Relaxed point defects in DyCuO2 (P63/mmc)

Each is one defect in a periodic cell, named by the atoms that it adds and removes. Nearby atoms may have rearranged, and its site needn't be the most stable one. Unless it was free, the lattice is the bulk crystal's, which may come from another functional.

Cu in place of one O atom (Cu19Dy18O35, charge +3), loosely relaxed in r2SCAN:
72
Lattice="10.5885 0 0 5.2942 9.1699 0 0 0 11.3311" pbc="T T T"
Dy 7.061 6.106 0.019
Dy 14.088 6.108 0.032
O 3.515 2.068 0.979
O 7.052 2.068 0.979
O 8.802 5.043 0.982
O 12.344 5.043 0.986
O 5.281 5.07 0.987
O 7.013 8.146 0.988
O 10.572 8.16 1.003
O 14.133 8.157 0.992
Cu 3.483 2.069 2.782
Cu 7.099 2.066 2.783
Cu 5.259 5.073 2.788
Cu 8.802 5.053 2.795
Cu 12.336 5.054 2.797
Cu 7.018 8.195 2.79
Cu 10.564 8.178 2.819
Cu 14.115 8.24 2.793
Cu 9.362 1.393 3.148
Cu 1.246 1.343 3.217
O 10.573 2.018 4.502
O 3.451 2.056 4.585
O 7.083 2.059 4.587
O 5.266 5.114 4.585
O 8.82 5.096 4.608
O 12.31 5.096 4.611
O 7.01 8.233 4.601
O 10.562 8.194 4.631
O 14.115 8.231 4.605
Dy 5.272 3.088 5.606
Dy 7.041 6.134 5.58
Dy 14.087 6.137 5.585
Dy 10.566 6.153 5.644
Dy 3.516 0.025 5.694
Dy 7.023 0.027 5.688
Dy 8.792 3.114 5.717
Dy 12.342 3.12 5.73
Dy 15.856 9.158 5.821
O 3.529 4.11 6.638
O 7.021 4.109 6.634
O 5.275 7.109 6.649
O 8.774 7.151 6.647
O 1.737 1.067 6.721
O 5.269 1.085 6.653
O 8.802 1.066 6.72
O 10.566 4.095 6.713
O 12.356 7.154 6.654
Cu 3.55 4.119 8.445
Cu 7.008 4.11 8.441
Cu 1.672 1.077 8.538
Cu 5.269 1.062 8.465
Cu 8.858 1.065 8.536
Cu 10.581 4.013 8.532
Cu 5.29 7.075 8.454
Cu 8.779 7.135 8.462
Cu 12.364 7.132 8.47
O 7.008 4.105 10.249
O 5.277 1.013 10.284
O 3.554 4.113 10.254
O 5.278 7.062 10.267
O 8.805 7.123 10.286
O 12.347 7.121 10.293
O 1.678 1.057 10.367
O 8.877 1.052 10.365
O 10.578 3.995 10.36
Dy 1.884 3.139 11.148
Dy 8.681 3.137 11.144
Dy 5.28 9.005 11.144
Dy 5.28 3.055 11.285
Dy 10.574 6.115 11.325
Dy 8.814 9.156 11.296
Dy 12.33 9.157 11.291

Cu in place of one O atom (Cu19Dy18O35, charge -1), loosely relaxed in r2SCAN:
72
Lattice="10.5885 0 0 5.2942 9.1699 0 0 0 11.3311" pbc="T T T"
Dy 7.039 6.107 0.045
Dy 12.314 9.149 0.086
Dy 1.827 3.095 0.205
O 3.647 1.986 0.984
O 6.941 2.075 0.977
O 5.243 5.065 0.977
O 8.804 5.083 1.004
O 12.366 5.224 0.989
O 14.088 8.029 0.978
O 7.041 8.142 1.011
O 10.533 8.122 1.042
Cu 9.291 1.306 2.236
Cu 7.061 2.093 2.793
Cu 3.004 2.329 2.825
Cu 11.188 2.368 2.784
Cu 12.343 4.479 2.826
Cu 8.898 4.998 2.816
Cu 5.249 5.066 2.797
Cu 14.163 8.145 2.793
Cu 7.019 8.273 2.824
Cu 10.547 8.138 2.854
O 7.093 2.08 4.609
O 5.3 5.102 4.606
O 8.882 5.077 4.631
O 12.36 5.215 4.649
O 7.069 8.222 4.637
O 14.166 8.173 4.609
O 3.633 1.991 4.654
O 10.545 2.016 4.708
O 10.581 8.155 4.66
Dy 1.793 3.079 5.467
Dy 7.085 0.022 5.589
Dy 5.297 3.066 5.646
Dy 7.088 6.137 5.575
Dy 14.121 6.122 5.639
Dy 3.542 0.043 5.704
Dy 10.608 0.05 5.712
Dy 8.873 3.059 5.707
Dy 10.627 6.112 5.699
O 7.069 4.13 6.647
O 5.338 7.121 6.648
O 5.363 1.03 6.667
O 8.791 1.009 6.737
O 1.786 1.067 6.731
O 3.543 4.093 6.656
O 10.634 4.08 6.73
O 8.81 7.129 6.681
O 12.392 7.195 6.663
Cu 7.073 4.125 8.45
Cu 5.36 0.976 8.466
Cu 1.672 1.119 8.55
Cu 3.474 4.045 8.463
Cu 10.624 3.956 8.55
Cu 5.342 7.126 8.451
Cu 8.781 7.109 8.488
Cu 12.349 7.221 8.464
Cu 8.791 1.002 8.552
O 5.312 0.95 10.27
O 3.457 4.033 10.281
O 7.061 4.095 10.266
O 5.31 7.131 10.269
O 8.786 7.111 10.301
O 12.303 7.185 10.269
O 8.812 1.011 10.374
O 1.655 1.091 10.393
O 10.596 3.951 10.392
Dy 5.246 3.032 11.229
Dy 14.071 6.085 11.228
Dy 3.509 0.015 11.316
Dy 8.74 3.084 11.289
Dy 10.591 6.092 11.32
Dy 5.273 9.087 11.3

Cu in place of one O atom (Cu19Dy18O35, charge -3), loosely relaxed in r2SCAN:
72
Lattice="10.5885 0 0 5.2942 9.1699 0 0 0 11.3311" pbc="T T T"
Dy 7.045 6.11 0.092
Dy 1.837 3.102 0.207
Dy 12.338 9.163 0.257
O 3.65 1.978 0.994
O 6.968 2.183 0.974
O 5.237 5.065 0.968
O 8.824 5.081 0.994
O 12.361 5.233 0.99
O 14.192 7.994 0.975
O 10.463 8.081 1.015
O 7.048 8.16 1.006
Cu 9.291 1.318 2.168
Cu 7.015 1.387 2.841
Cu 2.984 2.347 2.833
Cu 11.173 2.381 2.763
Cu 12.348 4.476 2.831
Cu 8.92 5.003 2.802
Cu 5.236 5.061 2.779
Cu 7.029 8.28 2.814
Cu 11.07 8.43 2.84
Cu 13.543 8.451 2.836
O 5.282 5.09 4.588
O 8.895 5.075 4.613
O 7.073 8.23 4.622
O 3.636 1.987 4.664
O 10.541 2.013 4.703
O 7.072 2.18 4.659
O 12.358 5.22 4.66
O 10.502 8.105 4.671
O 14.246 8.101 4.659
Dy 7.086 0.02 5.432
Dy 1.784 3.074 5.463
Dy 7.084 6.133 5.518
Dy 3.562 0.027 5.704
Dy 10.586 0.033 5.7
Dy 8.848 3.046 5.693
Dy 5.315 3.053 5.663
Dy 10.624 6.133 5.702
Dy 14.121 6.141 5.655
O 5.368 1.012 6.674
O 8.785 1.004 6.732
O 1.784 1.065 6.733
O 3.526 4.082 6.655
O 10.631 4.076 6.736
O 7.075 4.174 6.655
O 5.381 7.102 6.657
O 8.773 7.107 6.682
O 12.381 7.206 6.669
Cu 5.383 0.962 8.477
Cu 1.679 1.125 8.55
Cu 3.456 4.035 8.455
Cu 7.077 4.2 8.451
Cu 5.411 7.089 8.454
Cu 8.722 7.079 8.486
Cu 12.345 7.247 8.472
Cu 8.785 0.996 8.55
Cu 10.641 3.956 8.553
O 5.331 0.954 10.284
O 3.458 4.033 10.271
O 7.047 4.142 10.259
O 5.346 7.101 10.263
O 8.758 7.1 10.292
O 12.312 7.202 10.279
O 8.816 1.012 10.371
O 1.664 1.103 10.389
O 10.614 3.954 10.389
Dy 5.266 3.02 11.244
Dy 14.069 6.111 11.234
Dy 3.537 0.01 11.309
Dy 8.718 3.082 11.267
Dy 10.599 6.123 11.308
Dy 5.259 9.074 11.288

Cu in place of one O atom (Cu19Dy18O35, charge +2, atomic moments summing to 0.7 μB), relaxed in r2SCAN:
72
Lattice="10.5885 0 0 5.2942 9.1699 0 0 0 11.3311" pbc="T T T"
O 7.016 2.034 0.994
O 3.535 2.055 0.992
O 5.281 5.09 0.978
O 8.802 5.101 1.001
O 12.365 5.095 0.992
O 7.047 8.134 0.998
O 14.092 8.125 0.993
O 10.59 8.156 0.997
Cu 7.109 2.003 2.796
Cu 3.355 2.082 2.796
Cu 11.483 2.536 2.795
Cu 12.3 4.917 2.796
Cu 8.831 5.048 2.811
Cu 5.269 5.088 2.787
Cu 7.019 8.184 2.807
Cu 10.587 8.158 2.813
Cu 14.115 8.219 2.796
Cu 9.465 1.392 2.986
O 10.566 2.026 4.521
O 3.461 2.039 4.607
O 7.08 2.014 4.605
O 12.314 5.04 4.607
O 5.274 5.088 4.591
O 8.822 5.065 4.624
O 7.029 8.17 4.621
O 10.584 8.153 4.627
O 14.103 8.186 4.605
Dy 5.278 3.052 5.603
Dy 7.042 6.108 5.615
Dy 14.1 6.108 5.6
Dy 8.802 3.07 5.711
Dy 10.566 6.111 5.652
Dy 5.292 9.15 5.711
Dy 8.807 9.16 5.65
Dy 12.332 9.163 5.709
Dy 12.347 3.058 5.759
O 3.538 4.087 6.645
O 1.742 1.015 6.725
O 5.266 1.044 6.653
O 8.829 1.026 6.722
O 7.023 4.067 6.651
O 10.57 4.064 6.725
O 5.264 7.112 6.65
O 8.796 7.123 6.652
O 12.355 7.104 6.652
Cu 5.251 1.042 8.464
Cu 1.67 1.065 8.544
Cu 8.91 1.069 8.545
Cu 7.051 4.038 8.46
Cu 10.576 3.972 8.544
Cu 3.557 4.106 8.45
Cu 5.252 7.142 8.46
Cu 8.789 7.123 8.463
Cu 12.346 7.088 8.463
O 5.269 1.017 10.28
O 3.548 4.093 10.261
O 7.066 4.064 10.281
O 5.283 7.145 10.281
O 8.813 7.132 10.283
O 12.337 7.118 10.279
O 1.681 1.053 10.375
O 8.896 1.066 10.38
O 10.57 3.99 10.375
Dy 1.864 3.119 11.211
Dy 5.286 3.052 11.295
Dy 8.726 3.111 11.295
Dy 7.06 6.117 11.325
Dy 10.572 6.115 11.314
Dy 14.105 6.115 11.303
Dy 5.289 9.063 11.287
Dy 8.813 9.162 11.318
Dy 12.335 9.164 11.268

Cu in place of one O atom (Cu19Dy18O35, charge -2, atomic moments summing to 0.7 μB), loosely relaxed in r2SCAN:
72
Lattice="10.5885 0 0 5.2942 9.1699 0 0 0 11.3311" pbc="T T T"
Dy 3.47 0.017 0.017
Dy 10.542 6.092 0.023
Dy 5.255 9.075 0.012
Dy 12.303 9.165 0.042
Dy 7.045 6.136 0.104
Dy 1.795 3.103 0.257
O 6.899 2.076 0.948
O 3.644 2.007 0.981
O 5.217 5.062 0.978
O 8.782 5.109 1.02
O 12.339 5.238 1.016
O 7.029 8.15 1.044
O 10.529 8.146 1.016
O 14.048 8.051 0.984
Cu 9.266 1.511 2.242
Cu 9.317 4.032 2.722
Cu 2.997 2.234 2.841
Cu 7.04 2.161 2.789
Cu 12.248 4.425 2.836
Cu 5.203 4.997 2.79
Cu 10.596 8.195 2.818
Cu 14.266 8.299 2.803
Cu 6.714 8.9 2.816
Cu 11.23 2.27 2.877
O 8.918 5.049 4.484
O 7.053 2.058 4.622
O 5.297 5.067 4.592
O 12.406 5.184 4.644
O 7.065 8.249 4.608
O 10.608 8.162 4.62
O 14.2 8.179 4.639
O 3.663 2.014 4.681
O 10.62 1.968 4.829
Dy 7.141 6.12 5.437
Dy 1.816 3.067 5.526
Dy 7.101 0.011 5.602
Dy 8.886 3.074 5.591
Dy 3.556 6.124 5.639
Dy 10.616 6.082 5.598
Dy 3.548 0.025 5.658
Dy 5.33 3.063 5.703
Dy 0.06 0.022 5.787
O 7.122 4.165 6.642
O 5.401 7.055 6.646
O 8.821 7.098 6.628
O 12.381 7.163 6.642
O 5.363 1.002 6.671
O 8.783 1.025 6.732
O 3.565 4.104 6.682
O 10.622 4.107 6.727
O 1.859 1.043 6.802
Cu 12.328 7.179 8.446
Cu 5.328 0.962 8.465
Cu 8.798 1.052 8.543
Cu 3.446 4.061 8.481
Cu 7.079 4.197 8.454
Cu 5.372 7.087 8.454
Cu 8.777 7.102 8.451
Cu 1.713 1.118 8.616
Cu 10.603 4.008 8.554
O 5.27 0.954 10.262
O 3.397 4.047 10.295
O 7.008 4.148 10.267
O 5.286 7.131 10.275
O 8.767 7.133 10.276
O 12.281 7.174 10.256
O 8.818 1.038 10.37
O 10.59 3.968 10.4
O 1.626 1.113 10.451
Dy 5.214 3.044 11.201
Dy 8.692 3.14 11.264
Dy 14.042 6.099 11.25

Cu in place of one O atom (Cu19Dy18O35, charge -4, atomic moments summing to 0.7 μB), relaxed in r2SCAN:
72
Lattice="10.5885 0 0 5.2942 9.1699 0 0 0 11.3311" pbc="T T T"
Dy 10.558 6.115 0.026
Dy 7.051 6.141 0.131
Dy 5.258 9.066 0.08
Dy 8.8 9.168 0.052
Dy 7.042 0.004 0.23
Dy 1.805 3.083 0.257
O 6.932 2.183 0.916
O 3.677 2.017 0.982
O 5.218 5.058 0.97
O 8.792 5.113 1.004
O 12.364 5.224 1.007
O 14.151 7.982 0.98
O 10.477 8.088 1.033
O 7.051 8.132 1.079
Cu 9.163 1.623 2.235
Cu 9.45 4.107 2.699
Cu 6.929 1.476 2.838
Cu 2.948 2.199 2.841
Cu 11.188 2.285 2.819
Cu 12.232 4.451 2.828
Cu 5.193 5.002 2.782
Cu 11.13 8.474 2.832
Cu 13.604 8.611 2.831
Cu 6.833 9.137 2.788
O 8.915 5.048 4.472
O 5.273 5.053 4.587
O 12.4 5.167 4.645
O 10.524 8.101 4.637
O 7.072 8.248 4.56
O 3.673 2.018 4.689
O 7.03 2.163 4.69
O 14.246 8.098 4.666
O 10.595 1.976 4.825
Dy 7.126 6.128 5.378
Dy 7.092 0.01 5.45
Dy 1.806 3.045 5.51
Dy 3.555 0.007 5.643
Dy 8.86 3.064 5.595
Dy 10.608 6.095 5.597
Dy 5.33 3.053 5.743
Dy 3.544 6.132 5.66
Dy 5.325 9.168 5.725
O 7.122 4.218 6.635
O 5.424 7.049 6.647
O 8.78 7.074 6.627
O 12.362 7.166 6.647
O 5.359 0.972 6.685
O 8.778 0.998 6.729
O 3.527 4.089 6.698
O 10.624 4.098 6.727
O 1.839 1.027 6.787
Cu 7.096 4.272 8.436
Cu 8.727 7.077 8.448
Cu 5.348 0.916 8.485
Cu 8.819 1.006 8.549
Cu 3.41 4.036 8.489
Cu 10.635 3.995 8.549
Cu 5.429 7.091 8.455
Cu 12.316 7.197 8.455
Cu 1.711 1.091 8.606
O 7.014 4.192 10.238
O 5.293 0.928 10.287
O 3.394 4.027 10.294
O 5.331 7.142 10.27
O 8.757 7.127 10.269
O 12.285 7.184 10.268
O 8.85 1.024 10.383
O 1.643 1.094 10.445
O 10.619 3.965 10.388
Dy 5.247 3.031 11.185
Dy 8.688 3.141 11.231
Dy 14.057 6.118 11.219

Cu in place of one Dy atom (Cu19Dy17O36, charge -2), loosely relaxed in r2SCAN:
72
Lattice="10.5885 0 0 5.2942 9.1699 0 0 0 11.3311" pbc="T T T"
Dy 5.295 3.063 0.028
Dy 10.588 6.113 0.016
O 10.589 2.2 1.049
O 8.819 5.107 0.999
O 12.358 5.108 0.998
O 10.587 8.16 1.003
O 3.534 2.04 1.084
O 7.053 2.041 1.084
O 5.294 5.091 1.084
O 7.134 8.152 1.071
O 14.043 8.153 1.069
Cu 5.295 8.489 1.167
Cu 10.589 2.087 2.819
Cu 8.8 5.107 2.802
Cu 12.379 5.109 2.8
Cu 10.588 8.16 2.808
Cu 3.57 2.02 2.885
Cu 7.019 2.022 2.885
Cu 5.296 5.051 2.886
Cu 7.191 8.119 2.878
Cu 13.988 8.118 2.876
O 10.588 2.041 4.627
O 8.8 5.073 4.62
O 12.377 5.074 4.617
O 10.589 8.152 4.629
O 3.559 2.015 4.696
O 7.029 2.017 4.697
O 5.294 5.053 4.701
O 7.116 8.096 4.679
O 14.062 8.095 4.677
Dy 5.294 9.142 5.549
Dy 1.766 3.037 5.646
Dy 8.824 3.035 5.65
Dy 10.59 6.094 5.589
Dy 5.294 3.034 5.737
Dy 3.522 6.08 5.706
Dy 7.067 6.08 5.704
Dy 8.836 9.145 5.702
Dy 12.343 9.144 5.7
O 1.724 0.984 6.591
O 8.867 0.981 6.592
O 10.59 4.077 6.625
O 5.295 7.149 6.613
O 5.297 0.988 6.727
O 3.508 4.046 6.72
O 7.081 4.046 6.721
O 8.861 7.089 6.677
O 12.318 7.09 6.678
Cu 1.939 1.12 8.38
Cu 8.648 1.117 8.38
Cu 10.589 4.118 8.441
Cu 5.294 6.935 8.406
Cu 5.295 1.029 8.543
Cu 3.53 4.041 8.542
Cu 7.055 4.043 8.544
Cu 8.858 7.102 8.491
Cu 12.318 7.104 8.491
O 2.092 1.213 10.139
O 8.489 1.216 10.138
O 10.588 4.108 10.249
O 5.294 6.787 10.17
O 5.294 1.043 10.349
O 3.546 4.082 10.35
O 8.829 7.136 10.295
O 12.348 7.136 10.295
O 7.043 4.082 10.351
Dy 3.482 0.035 11.292
Dy 7.106 0.035 11.293
Dy 1.729 2.995 11.316
Dy 8.859 2.993 11.315
Dy 3.56 6.136 11.296
Dy 7.029 6.136 11.297

Cu in place of one Dy atom (Cu19Dy17O36, charge -1, atomic moments summing to 1 μB), loosely relaxed in r2SCAN:
72
Lattice="10.5885 0 0 5.2942 9.1699 0 0 0 11.3311" pbc="T T T"
Dy 1.753 2.939 0.009
Dy 8.835 2.937 0.004
Dy 10.589 6.066 0.033
Dy 3.54 6.122 0.054
Dy 7.048 6.122 0.059
Cu 5.296 8.962 0.24
O 10.586 1.694 0.937
O 10.588 8.12 0.984
O 7.071 8.182 1.031
O 14.11 8.184 1.023
O 3.553 2.007 1.056
O 7.036 2.007 1.055
O 5.293 5.067 1.069
O 8.823 5.056 1.064
O 12.356 5.059 1.065
Cu 10.588 1.816 2.755
Cu 10.587 8.106 2.787
Cu 7.056 8.17 2.833
Cu 14.133 8.168 2.825
Cu 3.573 2.028 2.862
Cu 7.015 2.029 2.86
Cu 5.293 5.056 2.886
Cu 8.794 5.123 2.873
Cu 12.385 5.122 2.874
O 10.588 2.035 4.568
O 7.056 8.098 4.646
O 10.588 8.113 4.608
O 14.125 8.099 4.639
O 3.559 2.052 4.668
O 7.029 2.054 4.666
O 5.294 5.098 4.713
O 8.804 5.121 4.686
O 12.37 5.121 4.687
Dy 8.831 3.052 5.624
Dy 12.346 3.052 5.624
Dy 5.295 9.158 5.623
Dy 8.826 9.156 5.62
Dy 12.353 9.156 5.614
Dy 5.295 3.051 5.732
Dy 3.535 6.118 5.747
Dy 7.055 6.116 5.749
Dy 10.588 6.104 5.695
O 1.755 1.009 6.587
O 8.835 1.006 6.583
O 5.297 0.975 6.654
O 10.589 4.046 6.702
O 3.503 4.061 6.716
O 7.087 4.059 6.718
O 8.841 7.149 6.715
O 12.337 7.151 6.712
O 5.295 7.166 6.79
Cu 1.892 1.07 8.39
Cu 8.687 1.066 8.385
Cu 5.293 0.995 8.469
Cu 10.589 4.02 8.533
Cu 3.49 4.064 8.538
Cu 7.096 4.06 8.54
Cu 8.841 7.094 8.532
Cu 12.337 7.095 8.529
Cu 5.297 7.262 8.63
O 2.008 1.128 10.166
O 8.568 1.132 10.159
O 5.293 1.019 10.282
O 3.518 4.081 10.349
O 8.82 7.071 10.335
O 12.357 7.071 10.332
O 10.589 4.013 10.354
O 7.07 4.081 10.35
O 5.296 7.257 10.45
Dy 5.294 3.038 11.318
Dy 8.796 9.156 11.283
Dy 12.38 9.156 11.284

One interstitial O atom (Cu38Dy38O77, charge -2), relaxed in r2SCAN:
153
Lattice="-3.5295 -6.1133 11.3311 -8.8237 -3.0566 -11.3311 1.7647 -15.2832 0" pbc="T T T"
Dy -7.059 -18.329 -10.75
O -7.049 -16.095 -10.336
O -7.068 -18.332 -8.498
Cu -7.06 -16.084 -8.504
Cu -7.038 -10.164 -8.501
Cu -8.839 -7.106 -8.48
Cu -6.885 -4.164 -8.491
O -7.059 -16.092 -6.672
O -8.851 -13.221 -6.679
O -5.288 -13.227 -6.704
O -7.065 -10.153 -6.692
O -8.838 -7.119 -6.658
O -5.295 -7.12 -6.687
O -6.891 -4.156 -6.662
Dy -7.064 -18.327 -6.246
Dy -7.06 -12.213 -5.718
Dy -3.536 -12.208 -5.698
Dy -8.833 -9.144 -5.654
Dy -5.291 -9.147 -5.678
Dy -8.823 -21.373 -5.584
Dy -8.812 -15.274 -5.622
Dy -5.304 -15.275 -5.624
Dy -7.06 -6.083 -5.618
Dy -5.309 -3.043 -5.62
O -8.756 -17.348 -4.75
O -7.052 -20.27 -4.741
O -5.363 -17.34 -4.734
O -3.508 -14.22 -4.651
O -8.806 -11.191 -4.658
O -5.294 -11.193 -4.659
O -7.057 -14.187 -4.616
O -10.583 -8.166 -4.556
O -7.049 -8.164 -4.637
O -3.526 -8.136 -4.649
O -5.247 -5.107 -4.606
Cu -7.028 -20.232 -2.923
Cu -8.753 -17.352 -2.929
Cu -5.364 -17.35 -2.911
Cu -8.77 -11.202 -2.85
Cu -10.614 -14.266 -2.832
Cu -7.052 -14.204 -2.815
Cu -3.534 -14.203 -2.845
Cu -5.297 -11.193 -2.84
Cu -1.801 -11.173 -2.847
Cu -7.017 -8.167 -2.832
Cu -3.512 -8.125 -2.832
Cu -5.262 -5.106 -2.803
Cu -1.769 -5.107 -2.829
Cu -3.539 -2.042 -2.847
Cu -10.677 -8.222 -2.731
O -7.028 -20.358 -1.101
O -8.835 -17.301 -1.099
O -5.281 -17.306 -1.083
O -10.593 -20.312 -1.038
O -1.808 -17.338 -1.049
O -10.607 -14.278 -1.028
O -7.054 -14.235 -1.01
O -3.549 -14.228 -1.038
O -8.771 -11.217 -1.048
O -5.294 -11.195 -1.02
O -1.792 -11.174 -1.036
O -7.031 -8.129 -1.026
O -3.528 -8.125 -1.015
O -0.003 -8.119 -1.008
O -5.29 -5.086 -0.994
O -1.768 -5.116 -1.015
O 0.069 -14.289 -0.938
O -10.657 -8.19 -0.912
Dy -8.827 -21.387 -0.067
Dy -7.066 -18.325 -0.085
Dy -1.751 -15.274 -0.055
Dy -10.581 -18.321 0.008
Dy -3.533 -18.322 0.014
Dy -8.823 -15.27 -0.034
Dy -5.289 -15.28 -0.029
Dy -10.591 -12.199 -0.045
Dy -7.058 -12.209 0.044
Dy -3.526 -12.214 0.01
Dy 0.011 -12.222 -0.041
Dy -8.832 -9.162 -0.031
Dy -5.295 -9.157 0.004
Dy -1.759 -9.153 0.002
Dy -7.07 -6.097 -0.003
Dy -3.534 -6.093 0.033
Dy -0.003 -6.091 0.041
Dy -1.765 -3.03 -0.038
O -8.796 -19.328 0.983
O -5.325 -19.332 1
O -0.174 -16.381 1.003
O -10.566 -16.283 1.019
O -7.061 -16.303 0.983
O -3.547 -16.283 1.004
O -8.828 -13.254 1.004
O -5.283 -13.251 1.019
O -1.766 -13.234 1.009
O -10.419 -10.276 1.01
O -7.042 -10.168 1.028
O -3.529 -10.17 1.027
O -0.004 -10.162 1.012
O -8.824 -7.106 1.009
O -5.306 -7.12 1.038
O -1.771 -7.124 1.048
O -3.537 -4.06 1.034
O -0.002 -4.055 1.028
Cu -7.059 -22.395 2.831
Cu -8.83 -19.367 2.806
Cu -5.312 -19.341 2.813
Cu -0.193 -16.393 2.834
Cu -7.064 -16.282 2.799
Cu -3.496 -16.29 2.823
Cu -5.291 -13.255 2.829
Cu -8.854 -13.203 2.823
Cu -1.746 -13.248 2.828
Cu -7.083 -10.171 2.846
Cu -3.526 -10.153 2.841
Cu 0.005 -10.205 2.832
Cu -5.295 -7.109 2.852
Cu -1.798 -7.127 2.862
Cu -3.508 -4.023 2.855
O -5.292 -19.349 4.625
O -7.059 -16.276 4.616
O -3.543 -16.29 4.643
O -5.29 -13.238 4.638
O -1.763 -13.231 4.647
O -7.055 -22.396 4.652
O -0.168 -16.401 4.666
O -7.039 -10.164 4.663
O -3.527 -10.155 4.655
O -5.272 -7.111 4.666
O -1.79 -7.11 4.678
O -3.524 -4.089 4.678
Dy -3.53 -18.331 5.649
Dy -7.061 -12.209 5.639
Dy -3.525 -12.216 5.642
Dy -5.293 -21.377 5.661
Dy -5.29 -15.273 5.661
Dy -1.755 -15.275 5.698
Dy -5.288 -9.153 5.692
Dy -1.766 -9.149 5.696
Dy -3.534 -6.093 5.746
O -3.548 -20.356 6.739
O -5.308 -17.308 6.672
O -1.821 -17.327 6.708
O -3.554 -14.234 6.697
O -5.288 -11.205 6.686
O -1.794 -11.188 6.695
O -7.039 -8.118 6.682
O -3.53 -8.144 6.762
Cu -1.804 -17.302 8.502
Cu -3.555 -14.231 8.509
Cu -3.459 -20.415 8.569
Cu -3.528 -8.055 8.591
O -3.531 -8.059 10.411
